Relaxed structures: Fm-3m Na2Se(111) on Fm-3m ZrO2(111)

4 cells of Na2Se(111) on 7 of ZrO2(111), with [1-10] along [2-31]; the film is strained by −0.2% and −0.2% in the plane and +0.2% along its normal. The learned potential PET-MAD placed the film on the substrate, for up to three pairs of terminations. DFT then relaxed up to 6 Å on each side of the interface, with the rest of the substrate held and the rest of the film rigid, and the same atoms of each slab alone.

The interface (40 Na, 98 O, 20 Se and 49 Zr atoms), relaxed in r2SCAN+rVV10:
207
Lattice="-1.7963 9.3339 0 -7.1852 -6.2226 0 0 0 53.76" pbc="T T F"
O -7.182 -4.148 7.403
O -5.386 -1.037 7.403
O -1.793 -1.037 7.403
O -7.182 2.074 7.403
O -3.59 2.074 7.403
O -5.386 5.186 7.403
O -1.793 5.186 7.403
Zr -5.391 -3.12 8.197
Zr -7.187 -0.008 8.197
Zr -3.594 -0.008 8.197
Zr -5.391 3.103 8.197
Zr -1.798 3.103 8.197
Zr -3.594 6.214 8.197
Zr -1.798 9.326 8.197
O -7.183 -2.076 8.937
O -3.591 -2.076 8.937
O -5.387 1.035 8.937
O -1.794 1.035 8.937
O -7.183 4.146 8.937
O -3.591 4.146 8.937
O -1.794 7.258 8.937
O -5.388 -3.113 10.345
O -7.184 -0.002 10.345
O -3.592 -0.002 10.345
O -5.388 3.109 10.345
O -1.796 3.109 10.345
O -3.592 6.221 10.345
O -1.796 9.332 10.345
Zr -7.19 -2.076 11.091
Zr -3.597 -2.076 11.091
Zr -5.393 1.035 11.091
Zr -1.801 1.035 11.091
Zr -7.19 4.146 11.091
Zr -3.597 4.146 11.091
Zr -1.801 7.257 11.091
O -7.184 -4.15 11.819
O -5.388 -1.039 11.819
O -1.796 -1.039 11.819
O -7.184 2.073 11.819
O -3.592 2.072 11.819
O -5.388 5.184 11.819
O -1.796 5.184 11.819
O -7.185 -2.074 13.289
O -3.593 -2.074 13.289
O -5.389 1.037 13.289
O -1.796 1.037 13.289
O -7.185 4.148 13.289
O -3.593 4.148 13.289
O -1.796 7.26 13.289
Zr -7.185 -4.148 14.023
Zr -5.389 -1.037 14.023
Zr -1.796 -1.037 14.023
Zr -7.185 2.074 14.023
Zr -3.593 2.074 14.023
Zr -5.389 5.186 14.023
Zr -1.796 5.186 14.023
O -5.389 -3.111 14.756
O -7.185 0 14.756
O -3.593 0 14.756
O 0 0 14.756
O -5.389 3.111 14.756
O -1.796 3.111 14.756
O -3.593 6.223 14.756
O -7.185 -4.148 16.223
O -5.389 -1.037 16.223
O -1.796 -1.037 16.223
O -7.185 2.074 16.223
O -3.593 2.074 16.223
O -5.389 5.186 16.223
O -1.796 5.186 16.223
Zr -5.389 -3.111 16.956
Zr -7.185 0 16.956
Zr -3.593 0 16.956
Zr 0 0 16.956
Zr -5.389 3.111 16.956
Zr -1.796 3.111 16.956
Zr -3.593 6.223 16.956
O -7.185 -2.074 17.689
O -3.593 -2.074 17.689
O -5.389 1.037 17.689
O -1.796 1.037 17.689
O -7.185 4.148 17.689
O -3.593 4.148 17.689
O -1.796 7.26 17.689
O -5.389 -3.111 19.156
O -7.185 0 19.156
O -3.593 0 19.156
O 0 0 19.156
O -5.389 3.111 19.156
O -1.796 3.111 19.156
O -3.593 6.223 19.156
Zr -7.185 -2.074 19.89
Zr -3.593 -2.074 19.89
Zr -5.389 1.037 19.89
Zr -1.796 1.037 19.89
Zr -7.185 4.148 19.89
Zr -3.593 4.148 19.89
Zr -1.796 7.26 19.89
O -7.185 -4.148 20.623
O -5.389 -1.037 20.623
O -1.796 -1.037 20.623
O -7.185 2.074 20.623
O -3.593 2.074 20.623
O -5.389 5.186 20.623
O -1.796 5.186 20.623
O -7.186 -2.059 22.087
O -3.594 -2.077 22.112
O -5.389 1.037 22.095
O -1.809 1.028 22.087
O -7.172 4.141 22.087
O -3.589 4.148 22.112
O -1.798 7.262 22.113
Zr -7.185 -4.149 22.849
Zr -5.39 -1.042 22.827
Zr -1.788 -1.018 22.83
Zr -7.189 2.078 22.828
Zr -3.587 2.076 22.828
Zr -5.41 5.183 22.83
Zr -1.784 5.168 22.83
O -7.186 -6.179 23.567
O -5.425 -3.133 23.565
O -7.172 -0.002 23.577
O -3.599 0.012 23.577
O -5.395 3.101 23.577
O -1.759 3.09 23.567
O -3.593 6.221 23.581
O -5.368 -1.093 24.965
O -1.768 -0.997 24.976
O -7.242 2.084 24.964
O -3.555 2.119 24.966
O -1.775 5.139 24.977
O -5.44 5.19 24.977
O -7.184 -4.147 25.08
Zr -7.188 -0.002 25.706
Zr -3.589 -0.001 25.705
Zr -5.391 3.114 25.705
Zr -3.594 6.223 25.672
Zr -5.381 -3.084 25.753
Zr -8.964 3.091 25.755
Zr -1.824 3.108 25.756
O -5.389 1.037 26.364
O -3.541 -2.054 26.482
O -3.635 4.183 26.481
O -1.803 7.206 26.48
O -7.091 -2.006 26.577
O -1.899 1.082 26.576
O -7.176 4.029 26.577
Na -6.386 -1.597 28.892
Na -2.621 1.475 28.892
Na -7.166 3.197 28.891
Na -3.596 6.208 29.067
Se -4.516 -3.59 29.779
Se -0.844 -0.538 29.779
Se -5.391 1.024 29.76
Se -1.833 4.09 29.777
Na -7.187 -4.161 30.81
Na -3.611 -1.019 30.781
Na -8.051 0.505 30.781
Na -4.512 3.587 30.782
Na -4.494 -3.634 32.717
Na -0.894 -0.534 32.717
Na -5.391 1.025 32.716
Na -1.805 4.132 32.716
Se -7.188 -4.16 33.709
Se -3.595 -1.049 33.709
Se -8.086 0.507 33.709
Se -4.494 3.618 33.709
Na -6.29 -1.568 34.683
Na -2.697 1.544 34.683
Na -7.188 3.099 34.683
Na -3.595 6.211 34.683
Na -7.188 -4.16 36.632
Na -3.595 -1.049 36.632
Na -8.086 0.507 36.632
Na -4.494 3.618 36.632
Se -6.29 -1.568 37.606
Se -2.697 1.544 37.606
Se -7.188 3.099 37.606
Se -3.595 6.211 37.606
Na -4.494 -3.642 38.58
Na -0.901 -0.53 38.58
Na -5.392 1.025 38.58
Na -1.799 4.136 38.58
Na -6.29 -1.568 40.529
Na -2.697 1.544 40.529
Na -7.188 3.099 40.529
Na -3.595 6.211 40.529
Se -4.494 -3.642 41.503
Se -0.901 -0.53 41.503
Se -5.392 1.025 41.503
Se -1.799 4.136 41.503
Na -7.193 -4.163 42.48
Na -3.601 -1.052 42.48
Na -8.091 0.504 42.48
Na -4.499 3.615 42.48
Na -4.484 -3.636 44.407
Na -0.891 -0.525 44.407
Na -5.382 1.031 44.407
Na -1.79 4.142 44.407
Se -7.182 -4.16 45.431
Se -3.59 -1.048 45.431
Se -8.081 0.507 45.431
Se -4.488 3.618 45.431
Na -6.287 -1.566 46.307
Na -2.694 1.545 46.307
Na -7.185 3.101 46.307
Na -3.593 6.212 46.307

The strained slab of Fm-3m Na2Se(111) alone (40 Na and 20 Se atoms), relaxed in r2SCAN+rVV10:
60
Lattice="-1.7963 9.3339 0 -7.1852 -6.2226 0 0 0 30.72" pbc="T T F"
Na -6.292 -1.568 6.669
Na -2.699 1.54 6.673
Na -7.19 3.099 6.67
Na -3.596 6.209 6.668
Se -4.493 -3.644 7.539
Se -0.9 -0.534 7.538
Se -5.391 1.022 7.539
Se -1.799 4.132 7.54
Na -7.192 -4.163 8.554
Na -3.598 -1.054 8.556
Na -8.09 0.504 8.554
Na -4.498 3.615 8.553
Na -4.495 -3.642 10.478
Na -0.902 -0.529 10.477
Na -5.392 1.024 10.475
Na -1.8 4.137 10.476
Se -7.188 -4.16 11.454
Se -3.596 -1.048 11.454
Se -8.087 0.507 11.454
Se -4.494 3.619 11.454
Na -6.29 -1.567 12.429
Na -2.698 1.544 12.429
Na -7.188 3.1 12.429
Na -3.596 6.211 12.429
Na -7.188 -4.16 14.377
Na -3.596 -1.048 14.377
Na -8.087 0.507 14.377
Na -4.494 3.619 14.377
Se -6.29 -1.567 15.352
Se -2.698 1.544 15.352
Se -7.188 3.1 15.352
Se -3.596 6.211 15.352
Na -4.494 -3.641 16.326
Na -0.901 -0.53 16.326
Na -5.392 1.026 16.326
Na -1.8 4.137 16.326
Na -6.29 -1.567 18.275
Na -2.698 1.544 18.275
Na -7.188 3.1 18.275
Na -3.596 6.211 18.275
Se -4.494 -3.641 19.249
Se -0.901 -0.53 19.249
Se -5.392 1.026 19.249
Se -1.8 4.137 19.249
Na -7.194 -4.162 20.226
Na -3.601 -1.051 20.226
Na -8.092 0.505 20.226
Na -4.499 3.616 20.226
Na -4.485 -3.635 22.152
Na -0.892 -0.524 22.152
Na -5.383 1.032 22.152
Na -1.79 4.143 22.152
Se -7.183 -4.159 23.177
Se -3.59 -1.048 23.177
Se -8.081 0.508 23.177
Se -4.488 3.619 23.177
Na -6.287 -1.565 24.052
Na -2.695 1.546 24.052
Na -7.186 3.102 24.052
Na -3.593 6.213 24.052
